Relaxed structures from a DFT study of an adlayer of CH3O on Hf/N-terminated HfN(100)

They can include metastable forms and reference structures, such as a clean host or a free molecule. Learned potentials proposed many of the starting structures, and made any amorphous part.

A slab (C10H30Hf40N40O10), relaxed in rev-vdW-DF2 with the first 40 atoms held:
130
Lattice="10.1277 0 0 0 10.1277 0 0 0 25" pbc="T T F"
N 0.01 0 6
Hf 5.074 0 6
N 3.048 1.013 6
Hf 8.112 1.013 6
Hf 1.023 2.026 6
N 6.087 2.026 6
Hf 4.061 3.038 6
N 9.125 3.038 6
N 2.035 4.051 6
Hf 7.099 4.051 6
Hf 0.01 5.064 6
N 5.074 5.064 6
Hf 3.048 6.077 6
N 8.112 6.077 6
N 1.023 7.089 6
Hf 6.087 7.089 6
N 4.061 8.102 6
Hf 9.125 8.102 6
Hf 2.035 9.115 6
N 7.099 9.115 6
Hf 0.01 0 8.265
N 5.074 0 8.265
Hf 3.048 1.013 8.265
N 8.112 1.013 8.265
N 1.023 2.026 8.265
Hf 6.087 2.026 8.265
N 4.061 3.038 8.265
Hf 9.125 3.038 8.265
Hf 2.035 4.051 8.265
N 7.099 4.051 8.265
N 0.01 5.064 8.265
Hf 5.074 5.064 8.265
N 3.048 6.077 8.265
Hf 8.112 6.077 8.265
Hf 1.023 7.089 8.265
N 6.087 7.089 8.265
Hf 4.061 8.102 8.265
N 9.125 8.102 8.265
N 2.035 9.115 8.265
Hf 7.099 9.115 8.265
Hf 8.116 1.01 10.518
Hf 1.027 2.021 10.513
Hf 4.07 3.034 10.511
Hf 7.105 4.045 10.514
Hf 0.014 5.062 10.513
Hf 3.055 6.076 10.512
Hf 6.093 7.087 10.514
Hf 9.13 8.101 10.515
Hf 2.042 9.113 10.514
Hf 5.082 10.126 10.516
N 3.053 1.011 10.609
N 6.092 2.022 10.614
N 9.129 3.036 10.612
N 2.04 4.05 10.608
N 5.078 5.062 10.608
N 8.115 6.074 10.611
N 1.026 7.088 10.611
N 4.065 8.101 10.612
N 7.103 9.113 10.613
N 0.013 10.126 10.613
N 8.115 1.01 12.72
N 1.028 2.023 12.713
N 4.067 3.035 12.705
N 7.103 4.044 12.716
N 0.013 5.064 12.71
N 3.055 6.077 12.712
N 6.089 7.084 12.716
N 9.128 8.1 12.715
N 2.04 9.116 12.716
N 5.079 10.126 12.719
Hf 3.062 1.012 13.003
Hf 6.093 2.022 13.034
Hf 9.136 3.034 13.011
Hf 2.049 4.048 12.994
Hf 5.084 5.053 13.001
Hf 8.122 6.068 13.005
Hf 1.032 7.086 13.006
Hf 4.069 8.097 13.011
Hf 7.109 9.107 13.012
Hf 0.021 10.125 13.009
O 9.979 0.098 14.925
O 2.925 1.135 14.919
O 5.974 2.075 14.945
O 8.999 3.14 14.927
O 1.87 4.163 14.902
O 4.91 5.084 14.918
O 7.947 6.128 14.921
O 0.849 7.191 14.919
O 3.883 8.183 14.925
O 6.937 9.138 14.929
H 0.218 5.024 15.716
H 9.295 8.003 15.742
H 8.312 0.919 15.779
H 1.235 1.922 15.757
H 7.321 3.846 15.846
H 3.311 6.005 15.791
H 6.246 6.88 15.755
H 2.238 9.06 15.768
H 5.367 10.054 15.856
C 1.145 4.542 16.033
C 9.261 0.456 16.071
C 2.224 1.56 16.053
C 8.334 3.521 16.095
C 4.167 5.381 16.065
C 7.213 6.469 16.06
C 0.117 7.558 16.053
C 3.166 8.561 16.067
C 6.229 9.428 16.099
C 5.564 2.274 16.268
H 4.62 1.748 16.452
H 5.426 3.343 16.463
H 3.792 4.458 16.532
H 2.76 2.383 16.553
H 8.851 4.352 16.594
H 5.864 8.511 16.58
H 9.836 1.168 16.683
H 0.9 3.666 16.655
H 1.716 5.253 16.651
H 7.033 5.586 16.694
H 10.034 6.681 16.687
H 7.75 7.217 16.663
H 2.917 7.68 16.681
H 0.674 8.289 16.659
H 3.755 9.255 16.688
H 9.049 9.699 16.692
H 2.105 0.732 16.773
H 8.284 2.683 16.807
H 4.784 5.922 16.804
H 6.873 9.955 16.822
H 6.315 1.889 16.975

A slab (C10H30Hf40N40O10), relaxed in rev-vdW-DF2 with the first 40 atoms held:
130
Lattice="10.1277 0 0 0 10.1277 0 0 0 25" pbc="T T F"
N 0.01 0 6
Hf 5.074 0 6
N 3.048 1.013 6
Hf 8.112 1.013 6
Hf 1.023 2.026 6
N 6.087 2.026 6
Hf 4.061 3.038 6
N 9.125 3.038 6
N 2.035 4.051 6
Hf 7.099 4.051 6
Hf 0.01 5.064 6
N 5.074 5.064 6
Hf 3.048 6.077 6
N 8.112 6.077 6
N 1.023 7.089 6
Hf 6.087 7.089 6
N 4.061 8.102 6
Hf 9.125 8.102 6
Hf 2.035 9.115 6
N 7.099 9.115 6
Hf 0.01 0 8.265
N 5.074 0 8.265
Hf 3.048 1.013 8.265
N 8.112 1.013 8.265
N 1.023 2.026 8.265
Hf 6.087 2.026 8.265
N 4.061 3.038 8.265
Hf 9.125 3.038 8.265
Hf 2.035 4.051 8.265
N 7.099 4.051 8.265
N 0.01 5.064 8.265
Hf 5.074 5.064 8.265
N 3.048 6.077 8.265
Hf 8.112 6.077 8.265
Hf 1.023 7.089 8.265
N 6.087 7.089 8.265
Hf 4.061 8.102 8.265
N 9.125 8.102 8.265
N 2.035 9.115 8.265
Hf 7.099 9.115 8.265
Hf 8.111 1.013 10.513
Hf 1.021 2.026 10.516
Hf 4.061 3.035 10.514
Hf 7.106 4.048 10.517
Hf 0.011 5.06 10.518
Hf 3.046 6.077 10.513
Hf 6.091 7.088 10.512
Hf 9.125 8.096 10.512
Hf 2.036 9.114 10.513
Hf 5.074 10.125 10.512
N 3.049 1.012 10.614
N 6.087 2.026 10.611
N 9.126 3.035 10.617
N 2.035 4.051 10.612
N 5.075 5.063 10.612
N 8.113 6.074 10.61
N 1.022 7.088 10.613
N 4.063 8.101 10.61
N 7.1 9.114 10.609
N 0.011 10.126 10.606
N 5.078 0.001 12.71
N 8.11 1.009 12.711
N 1.024 2.021 12.715
N 4.061 3.041 12.71
N 7.103 4.05 12.72
N 0.008 5.058 12.723
N 3.041 6.083 12.71
N 6.094 7.09 12.712
N 9.123 8.097 12.709
N 2.037 9.117 12.716
Hf 3.049 1.008 13.014
Hf 6.086 2.018 13.002
Hf 9.129 3.03 13.044
Hf 2.044 4.046 13.005
Hf 5.08 5.069 12.993
Hf 8.125 6.072 13.012
Hf 1.03 7.091 13.022
Hf 4.062 8.101 13.004
Hf 7.094 9.105 13.015
Hf 10.122 10.119 12.984
O 0.049 0.004 14.908
O 3.17 1.119 14.928
O 6.118 2.182 14.922
O 1.944 4.107 14.925
O 4.906 5.2 14.899
O 8.028 6.099 14.935
O 0.927 7.141 14.938
O 4.077 8.194 14.913
O 7.11 9.193 14.93
O 9.136 2.97 14.958
H 6.909 3.8 15.887
H 6.459 6.937 15.945
H 0.3 4.631 16.019
H 3.484 6.208 15.965
C 0.76 0.195 16.09
H 1.118 1.225 16.135
C 6.224 2.967 16.075
C 1.377 4.47 16.145
C 4.267 5.452 16.109
C 7.395 6.398 16.142
H 9.721 8.146 16.122
H 1.63 9.654 16.121
C 3.486 1.578 16.204
C 0.355 7.36 16.192
C 4.199 8.604 16.236
C 7.281 9.643 16.237
H 3.309 2.66 16.261
C 9.101 2.69 16.325
H 4.66 9.595 16.284
H 6.717 0.447 16.387
H 4.538 1.375 16.431
H 5.253 3.372 16.357
H 8.346 9.835 16.43
H 8.496 1.796 16.512
H 3.802 4.538 16.502
H 1.821 5.397 16.525
H 10.001 6.447 16.564
H 10.104 2.509 16.717
H 7.167 5.477 16.704
H 3.21 8.643 16.726
H 8.035 7.027 16.778
H 4.829 7.907 16.812
H 6.593 2.369 16.925
H 8.678 3.538 16.889
H 1.544 3.682 16.902
H 4.983 5.81 16.868
H 1.126 7.663 16.923
H 0.128 0 16.977
H 2.879 1.079 16.978
H 6.921 8.899 16.966

A slab (C10H30Hf40N40O10), relaxed in rev-vdW-DF2 with the first 40 atoms held:
130
Lattice="10.1277 0 0 0 10.1277 0 0 0 25" pbc="T T F"
N 0.01 0 6
Hf 5.074 0 6
N 3.048 1.013 6
Hf 8.112 1.013 6
Hf 1.023 2.026 6
N 6.087 2.026 6
Hf 4.061 3.038 6
N 9.125 3.038 6
N 2.035 4.051 6
Hf 7.099 4.051 6
Hf 0.01 5.064 6
N 5.074 5.064 6
Hf 3.048 6.077 6
N 8.112 6.077 6
N 1.023 7.089 6
Hf 6.087 7.089 6
N 4.061 8.102 6
Hf 9.125 8.102 6
Hf 2.035 9.115 6
N 7.099 9.115 6
Hf 0.01 0 8.265
N 5.074 0 8.265
Hf 3.048 1.013 8.265
N 8.112 1.013 8.265
N 1.023 2.026 8.265
Hf 6.087 2.026 8.265
N 4.061 3.038 8.265
Hf 9.125 3.038 8.265
Hf 2.035 4.051 8.265
N 7.099 4.051 8.265
N 0.01 5.064 8.265
Hf 5.074 5.064 8.265
N 3.048 6.077 8.265
Hf 8.112 6.077 8.265
Hf 1.023 7.089 8.265
N 6.087 7.089 8.265
Hf 4.061 8.102 8.265
N 9.125 8.102 8.265
N 2.035 9.115 8.265
Hf 7.099 9.115 8.265
Hf 8.111 1.01 10.514
Hf 1.02 2.025 10.514
Hf 4.06 3.036 10.514
Hf 7.103 4.047 10.512
Hf 0.014 5.063 10.515
Hf 3.049 6.078 10.516
Hf 6.088 7.09 10.513
Hf 9.128 8.1 10.514
Hf 2.036 9.112 10.515
Hf 5.075 10.124 10.513
N 3.049 1.012 10.61
N 6.087 2.025 10.612
N 9.126 3.036 10.612
N 2.036 4.051 10.614
N 5.074 5.064 10.611
N 8.113 6.076 10.609
N 1.022 7.089 10.614
N 4.062 8.102 10.614
N 7.101 9.113 10.61
N 0.011 10.126 10.61
N 5.079 0.002 12.713
N 8.113 1.006 12.713
N 1.024 2.023 12.709
N 4.059 3.038 12.71
N 7.101 4.049 12.71
N 0.007 5.061 12.718
N 3.045 6.083 12.718
N 6.089 7.092 12.714
N 9.126 8.098 12.713
N 2.038 9.115 12.717
Hf 3.043 1.007 12.998
Hf 6.086 2.019 13.008
Hf 9.127 3.035 13.015
Hf 2.039 4.047 13.016
Hf 5.082 5.063 12.99
Hf 8.121 6.071 13.001
Hf 1.031 7.091 13.02
Hf 4.067 8.105 13.024
Hf 7.1 9.107 13.014
Hf -0.001 10.126 13.007
O 3.141 1.135 14.915
O 6.144 2.202 14.923
O 9.154 2.955 14.928
O 1.937 4.11 14.932
O 4.921 5.149 14.902
O 7.969 6.082 14.918
O 0.912 7.103 14.942
O 4.044 8.199 14.936
O 7.1 9.182 14.928
O 0.104 10.11 14.926
H 7.113 3.711 15.896
H 3.388 6.089 15.861
H 6.397 6.959 15.883
H 3.653 2.809 15.957
C 3.55 1.729 16.107
C 6.372 2.93 16.095
H 0.332 4.492 16.133
C 4.249 5.45 16.083
C 7.299 6.374 16.106
C 0.203 7.208 16.143
H 9.568 7.993 16.058
H 1.585 9.31 16.095
C 0.796 10.068 16.138
C 9.249 2.516 16.247
C 1.42 4.401 16.194
H 1.263 0.905 16.335
C 3.955 8.482 16.297
C 7.132 9.611 16.251
H 6.445 0.33 16.39
H 4.516 1.317 16.433
H 8.659 1.603 16.385
H 9.827 6.264 16.373
H 0.16 2.3 16.505
H 5.454 3.402 16.452
H 3.87 9.561 16.46
H 8.152 9.924 16.522
H 3.888 4.535 16.577
H 1.818 5.347 16.579
H 7.008 5.449 16.628
H 3.074 7.987 16.742
H 4.908 5.967 16.797
H 7.938 6.956 16.787
H 4.846 8.117 16.832
H 2.819 1.555 16.918
H 6.74 2.27 16.897
H 8.883 3.287 16.948
H 1.681 3.606 16.915
H 6.832 8.806 16.94
H 0.884 7.452 16.979
H 0.114 9.837 16.976

A slab (C11H33Hf40N40O11), relaxed in rev-vdW-DF2 with the first 40 atoms held:
135
Lattice="10.1277 0 0 0 10.1277 0 0 0 25" pbc="T T F"
N 0.01 0 6
Hf 5.074 0 6
N 3.048 1.013 6
Hf 8.112 1.013 6
Hf 1.023 2.026 6
N 6.087 2.026 6
Hf 4.061 3.038 6
N 9.125 3.038 6
N 2.035 4.051 6
Hf 7.099 4.051 6
Hf 0.01 5.064 6
N 5.074 5.064 6
Hf 3.048 6.077 6
N 8.112 6.077 6
N 1.023 7.089 6
Hf 6.087 7.089 6
N 4.061 8.102 6
Hf 9.125 8.102 6
Hf 2.035 9.115 6
N 7.099 9.115 6
Hf 0.01 0 8.265
N 5.074 0 8.265
Hf 3.048 1.013 8.265
N 8.112 1.013 8.265
N 1.023 2.026 8.265
Hf 6.087 2.026 8.265
N 4.061 3.038 8.265
Hf 9.125 3.038 8.265
Hf 2.035 4.051 8.265
N 7.099 4.051 8.265
N 0.01 5.064 8.265
Hf 5.074 5.064 8.265
N 3.048 6.077 8.265
Hf 8.112 6.077 8.265
Hf 1.023 7.089 8.265
N 6.087 7.089 8.265
Hf 4.061 8.102 8.265
N 9.125 8.102 8.265
N 2.035 9.115 8.265
Hf 7.099 9.115 8.265
Hf 5.082 0.005 10.528
Hf 4.051 3.025 10.518
N 9.126 3.04 10.528
Hf 7.102 4.006 10.515
Hf 0.003 5.024 10.531
Hf 3.037 6.082 10.512
Hf 6.074 7.089 10.495
Hf 9.153 8.131 10.509
Hf 2.052 9.142 10.541
N 0.019 0.007 10.634
N 3.055 1.016 10.62
Hf 8.135 1.044 10.562
Hf 1.003 2.028 10.57
N 6.084 2.014 10.628
N 2.027 4.056 10.598
N 5.066 5.07 10.597
N 8.111 6.073 10.609
N 1.024 7.091 10.617
N 4.066 8.098 10.605
N 7.111 9.11 10.614
N 7.045 4.022 12.632
N 8.12 1.029 12.725
N 4.043 3.074 12.656
N 0.003 5.053 12.738
N 3.038 6.089 12.7
N 6.099 7.068 12.709
N 9.139 8.086 12.709
N 2.063 9.128 12.701
N 5.114 10.076 12.692
N 1.017 2.05 12.767
Hf 8.095 6.072 12.808
Hf 2 4.045 12.952
Hf 5.051 5.061 13.018
Hf 1.036 7.123 13.021
Hf 4.073 8.077 13.006
Hf 7.131 9.08 12.995
Hf 0.037 0.073 13.073
Hf 6.095 2.03 13.069
Hf 3.149 1.035 13.206
Hf 8.949 3.193 13.723
O 4.715 1.696 14.642
O 8.088 5.067 14.633
O 7.264 2.405 14.805
O 9.777 0.077 14.946
O 2.158 4.167 14.856
O 5.109 5.096 14.941
O 1.029 7.326 14.945
O 4.034 8.021 14.943
O 7.165 8.84 14.915
O 2.382 0.572 14.954
H 8.73 6.946 15.176
H 4.777 9.877 15.325
O 9.739 3.141 15.515
C 8.764 5.903 15.544
C 5.1 0.739 15.629
H 9.813 5.611 15.643
H 6.187 0.709 15.72
H 1.274 1.966 15.929
H 2.848 5.7 15.996
H 8.333 0.896 16.137
C 2.182 1.383 16.084
C 6.839 2.885 16.074
H 5.758 3.027 16.061
C 2.283 4.768 16.096
H 6.118 7.587 16.131
C 9.235 0.28 16.211
H 3.016 2.088 16.234
C 0.729 7.774 16.23
C 6.858 8.388 16.194
H 7.33 3.83 16.298
C 5.273 5.365 16.298
C 3.628 8.252 16.262
H 2.97 9.126 16.293
H 9.773 7.791 16.404
H 1.094 8.796 16.377
H 1.297 5.01 16.517
H 6.333 5.514 16.543
H 8.267 5.887 16.529
H 4.662 0.998 16.606
H 4.724 6.265 16.586
H 3.089 7.385 16.659
H 7.747 7.998 16.716
H 8.965 9.46 16.685
H 2.801 4.101 16.809
H 6.461 9.204 16.821
H 9.966 0.771 16.866
H 7.088 2.158 16.865
C 9.724 3.28 16.913
H 4.897 4.538 16.922
H 4.486 8.443 16.925
H 2.082 0.757 16.994
H 1.171 7.115 16.997
H 9.446 4.297 17.23
H 0.594 3.069 17.331
H 9.019 2.586 17.39

A slab (C11H33Hf40N40O11), relaxed in rev-vdW-DF2 with the first 40 atoms held:
135
Lattice="10.1277 0 0 0 10.1277 0 0 0 25" pbc="T T F"
N 0.01 0 6
Hf 5.074 0 6
N 3.048 1.013 6
Hf 8.112 1.013 6
Hf 1.023 2.026 6
N 6.087 2.026 6
Hf 4.061 3.038 6
N 9.125 3.038 6
N 2.035 4.051 6
Hf 7.099 4.051 6
Hf 0.01 5.064 6
N 5.074 5.064 6
Hf 3.048 6.077 6
N 8.112 6.077 6
N 1.023 7.089 6
Hf 6.087 7.089 6
N 4.061 8.102 6
Hf 9.125 8.102 6
Hf 2.035 9.115 6
N 7.099 9.115 6
Hf 0.01 0 8.265
N 5.074 0 8.265
Hf 3.048 1.013 8.265
N 8.112 1.013 8.265
N 1.023 2.026 8.265
Hf 6.087 2.026 8.265
N 4.061 3.038 8.265
Hf 9.125 3.038 8.265
Hf 2.035 4.051 8.265
N 7.099 4.051 8.265
N 0.01 5.064 8.265
Hf 5.074 5.064 8.265
N 3.048 6.077 8.265
Hf 8.112 6.077 8.265
Hf 1.023 7.089 8.265
N 6.087 7.089 8.265
Hf 4.061 8.102 8.265
N 9.125 8.102 8.265
N 2.035 9.115 8.265
Hf 7.099 9.115 8.265
Hf 5.07 0.003 10.521
Hf 8.111 1.046 10.531
Hf 1.017 2.045 10.539
Hf 4.065 3.031 10.517
N 9.125 3.035 10.536
Hf 3.036 6.079 10.512
Hf 6.085 7.072 10.517
Hf 9.133 8.088 10.512
Hf 2.064 9.125 10.512
N 0.017 0.002 10.631
N 3.052 1.014 10.608
N 6.084 2.028 10.634
Hf 7.12 4.036 10.56
N 2.027 4.062 10.589
Hf 10.107 5.032 10.552
N 5.069 5.066 10.608
N 8.112 6.076 10.623
N 1.021 7.086 10.622
N 4.064 8.095 10.604
N 7.103 9.1 10.599
N 8.069 0.982 12.646
N 4.05 3.075 12.649
N 1.043 2.056 12.716
N 7.096 4.061 12.74
N 3.033 6.089 12.708
N 6.078 7.064 12.701
N 9.145 8.123 12.726
N 2.045 9.122 12.696
N 5.089 10.085 12.68
N 10.116 5.04 12.759
Hf 2.004 4.055 12.934
Hf 0.07 10.126 12.869
Hf 6.091 2.029 13.05
Hf 5.043 5.083 13.036
Hf 8.119 6.033 13.026
Hf 1.022 7.105 13.04
Hf 4.052 8.088 13.016
Hf 7.101 9.087 12.958
Hf 3.137 1.045 13.215
Hf 9.118 2.83 13.691
O 4.699 1.722 14.639
O 9.794 0.969 14.655
O 7.321 2.26 14.752
O 2.16 4.127 14.844
O 4.014 8.058 14.947
O 7.015 8.971 14.878
O 2.366 0.539 14.967
O 5.061 5.143 14.954
O 8.136 6.093 14.959
O 0.939 7.318 14.957
H 4.836 9.94 15.396
O 9.596 3.502 15.473
H 9.115 9.351 15.47
C 5.054 0.833 15.696
H 7.203 4.073 15.703
C 9.258 0.268 15.755
H 6.123 0.898 15.896
H 1.192 1.87 15.943
H 5.803 3.02 15.919
C 6.89 3.045 15.86
H 2.775 5.75 15.898
H 8.281 0.678 16.038
C 2.22 4.818 16.043
C 2.146 1.367 16.08
H 2.918 2.146 16.182
C 0.781 7.841 16.241
C 6.899 8.591 16.203
C 5.189 5.345 16.327
H 9.652 5.699 16.273
C 8.588 5.945 16.267
H 6.468 7.586 16.271
C 3.707 8.238 16.298
H 1.275 8.816 16.316
H 1.209 5.073 16.387
H 3.157 9.175 16.435
H 9.853 7.975 16.483
H 9.955 0.31 16.607
H 4.505 1.087 16.616
H 6.221 5.598 16.593
H 4.549 6.16 16.668
H 3.089 7.413 16.667
H 7.88 8.59 16.706
H 7.313 2.65 16.796
C 9.732 3.188 16.837
H 2.716 4.214 16.825
H 8.05 5.141 16.784
H 6.272 9.293 16.775
H 4.9 4.443 16.893
H 8.423 6.852 16.858
H 4.612 8.275 16.918
H 2.118 0.767 17.014
H 1.2 7.159 17.002
H 9.357 2.187 17.081
H 0.655 3.236 17.154
H 9.178 3.9 17.47

A slab (C11H33Hf40N40O11), relaxed in rev-vdW-DF2 with the first 40 atoms held:
135
Lattice="10.1277 0 0 0 10.1277 0 0 0 25" pbc="T T F"
N 0.01 0 6
Hf 5.074 0 6
N 3.048 1.013 6
Hf 8.112 1.013 6
Hf 1.023 2.026 6
N 6.087 2.026 6
Hf 4.061 3.038 6
N 9.125 3.038 6
N 2.035 4.051 6
Hf 7.099 4.051 6
Hf 0.01 5.064 6
N 5.074 5.064 6
Hf 3.048 6.077 6
N 8.112 6.077 6
N 1.023 7.089 6
Hf 6.087 7.089 6
N 4.061 8.102 6
Hf 9.125 8.102 6
Hf 2.035 9.115 6
N 7.099 9.115 6
Hf 0.01 0 8.265
N 5.074 0 8.265
Hf 3.048 1.013 8.265
N 8.112 1.013 8.265
N 1.023 2.026 8.265
Hf 6.087 2.026 8.265
N 4.061 3.038 8.265
Hf 9.125 3.038 8.265
Hf 2.035 4.051 8.265
N 7.099 4.051 8.265
N 0.01 5.064 8.265
Hf 5.074 5.064 8.265
N 3.048 6.077 8.265
Hf 8.112 6.077 8.265
Hf 1.023 7.089 8.265
N 6.087 7.089 8.265
Hf 4.061 8.102 8.265
N 9.125 8.102 8.265
N 2.035 9.115 8.265
Hf 7.099 9.115 8.265
Hf 5.076 -0.001 10.524
Hf 8.116 1.046 10.54
Hf 1.005 2.037 10.546
Hf 4.065 3.028 10.514
N 9.121 3.033 10.525
Hf 10.102 5.02 10.539
Hf 3.049 6.077 10.499
Hf 6.087 7.078 10.52
Hf 9.13 8.102 10.518
Hf 2.058 9.136 10.518
N 3.052 1.016 10.62
N 6.086 2.027 10.636
Hf 7.119 4.035 10.559
N 2.027 4.056 10.586
N 5.073 5.066 10.606
N 8.113 6.078 10.619
N 1.021 7.086 10.594
N 4.062 8.097 10.604
N 7.104 9.103 10.606
N 0.015 0.002 10.652
N 4.051 3.077 12.646
N 8.077 0.993 12.663
N 1.011 2.055 12.736
N 7.095 4.066 12.734
N 10.113 5.024 12.743
N 3.044 6.083 12.688
N 6.078 7.073 12.708
N 9.151 8.125 12.727
N 2.035 9.126 12.701
N 5.095 10.076 12.684
Hf 0.06 0.013 12.944
Hf 2.005 4.049 12.926
Hf 1.038 7.064 12.928
Hf 5.044 5.088 13.032
Hf 8.123 6.026 13.021
Hf 4.044 8.09 13.03
Hf 7.104 9.086 12.978
Hf 6.098 2.036 13.052
Hf 3.147 1.051 13.184
Hf 9.122 2.837 13.758
O 4.699 1.716 14.625
O 9.691 0.928 14.749
O 7.29 2.303 14.769
O 2.16 4.174 14.827
O 2.339 0.622 14.937
O 0.967 7.201 14.866
O 7.025 8.959 14.905
O 5.09 5.172 14.954
O 8.154 6.086 14.95
O 3.911 8.073 14.961
H 9.506 8.364 15.41
O 9.608 3.507 15.542
H 0.994 9.162 15.474
H 4.652 9.979 15.499
C 5.039 0.847 15.704
C 0.441 8.227 15.655
H 6.123 0.78 15.801
H 5.749 3.133 15.848
H 1.258 2.071 15.861
C 6.831 3.027 15.903
H 7.291 4.013 15.91
C 9.198 0.601 16.041
C 2.155 1.477 16.035
C 2.264 4.825 16.046
H 2.984 5.637 15.956
H 8.52 9.885 15.967
H 6.402 7.449 16.128
H 2.991 2.18 16.156
H 9.751 5.856 16.198
C 8.678 6.061 16.243
C 6.716 8.494 16.182
H 1.304 5.274 16.324
C 5.224 5.393 16.325
C 3.406 8.214 16.262
H 2.888 9.176 16.36
H 8.64 1.434 16.461
H 2.694 7.411 16.487
H 6.277 5.522 16.601
H 4.684 6.295 16.629
H 5.916 9.085 16.645
H 10.031 0.359 16.718
H 4.616 1.221 16.651
H 0.517 7.993 16.735
H 7.08 2.485 16.831
H 2.586 4.13 16.843
H 8.528 7.016 16.755
C 9.745 3.409 16.942
H 4.819 4.548 16.908
H 8.193 5.288 16.856
H 7.586 8.575 16.856
H 2.046 0.886 16.968
H 4.217 8.183 17.008
H 0.255 2.568 17.241
H 8.775 3.281 17.444
H 0.075 4.316 17.356

A slab (C11H33Hf40N40O11), relaxed in rev-vdW-DF2 with the first 40 atoms held:
135
Lattice="10.1277 0 0 0 10.1277 0 0 0 25" pbc="T T F"
N 0.01 0 6
Hf 5.074 0 6
N 3.048 1.013 6
Hf 8.112 1.013 6
Hf 1.023 2.026 6
N 6.087 2.026 6
Hf 4.061 3.038 6
N 9.125 3.038 6
N 2.035 4.051 6
Hf 7.099 4.051 6
Hf 0.01 5.064 6
N 5.074 5.064 6
Hf 3.048 6.077 6
N 8.112 6.077 6
N 1.023 7.089 6
Hf 6.087 7.089 6
N 4.061 8.102 6
Hf 9.125 8.102 6
Hf 2.035 9.115 6
N 7.099 9.115 6
Hf 0.01 0 8.265
N 5.074 0 8.265
Hf 3.048 1.013 8.265
N 8.112 1.013 8.265
N 1.023 2.026 8.265
Hf 6.087 2.026 8.265
N 4.061 3.038 8.265
Hf 9.125 3.038 8.265
Hf 2.035 4.051 8.265
N 7.099 4.051 8.265
N 0.01 5.064 8.265
Hf 5.074 5.064 8.265
N 3.048 6.077 8.265
Hf 8.112 6.077 8.265
Hf 1.023 7.089 8.265
N 6.087 7.089 8.265
Hf 4.061 8.102 8.265
N 9.125 8.102 8.265
N 2.035 9.115 8.265
Hf 7.099 9.115 8.265
Hf 4.051 3.035 10.499
Hf 7.117 4.04 10.532
Hf 10.108 5.035 10.544
Hf 3.036 6.079 10.5
Hf 6.103 7.098 10.519
Hf 9.132 8.119 10.537
Hf 2.033 9.126 10.512
Hf 5.091 10.119 10.521
N 0.02 0.001 10.616
Hf 8.136 1.022 10.562
Hf 0.991 2.032 10.558
N 6.088 2.026 10.647
N 9.114 3.037 10.577
N 2.022 4.055 10.61
N 5.074 5.075 10.591
N 8.113 6.081 10.621
N 1.015 7.076 10.598
N 4.068 8.095 10.6
N 7.112 9.117 10.616
N 3.049 1.014 10.659
N 4.047 3.086 12.625
N 2.044 9.057 12.641
N 8.143 1.006 12.705
N 0.971 2.073 12.733
N 7.089 4.085 12.706
N 10.095 5.02 12.74
N 3.035 6.082 12.676
N 6.1 7.108 12.703
N 9.146 8.104 12.732
N 5.1 10.082 12.685
Hf 5.046 5.089 12.94
Hf 6.02 2.029 13.044
Hf 2.016 4.051 13.018
Hf 8.105 6.076 13.049
Hf 1.025 7.068 12.958
Hf 4.051 8.085 13.027
Hf 3.121 1.031 13.054
Hf 7.142 9.116 13.075
Hf 0.159 0.03 13.179
Hf 8.982 2.994 13.393
O 1.951 0.385 14.635
O 4.519 1.693 14.604
O 7.216 2.326 14.713
O 5.048 5.324 14.844
O 2.393 3.982 14.903
O 1.05 6.87 14.865
O 3.828 8.177 14.944
O 8.12 6.072 14.981
O 6.939 8.978 14.981
O 9.496 10.084 14.98
O 9.606 3.271 15.238
H 4.774 9.954 15.426
H 1.298 2.145 15.464
C 4.942 0.867 15.68
H 5.663 3.317 15.686
H 6.007 1.003 15.848
C 1.746 1.204 15.774
C 6.737 3.141 15.786
H 7.24 4.105 15.757
H 9.318 8.239 15.818
H 5.9 6.808 15.959
H 0.795 8.95 15.991
C 9.85 9.178 15.997
H 3.75 3.079 16.148
H 0.669 5.251 16.058
C 5.222 5.953 16.068
C 1.166 6.227 16.091
C 2.942 3.817 16.177
H 2.698 1.4 16.266
H 2.219 6.056 16.324
C 3.4 8.459 16.25
H 2.943 9.448 16.305
C 8.358 5.961 16.354
C 6.965 9.065 16.372
H 1.097 0.706 16.499
H 9.13 1.723 16.533
C 9.484 2.766 16.549
H 4.268 6.324 16.457
H 4.415 1.129 16.615
H 3.358 4.749 16.557
H 8.994 5.099 16.556
H 2.662 7.736 16.592
H 6.928 2.645 16.75
H 8.873 6.847 16.741
H 7.489 9.982 16.691
H 5.621 5.24 16.813
H 7.479 8.204 16.814
H 5.951 9.089 16.792
H 2.173 3.49 16.897
H 7.428 5.849 16.924
H 0.736 6.842 16.902
H 4.245 8.427 16.959
H 9.566 9.574 16.99
H 0.326 2.803 17.068
H 8.786 3.364 17.151
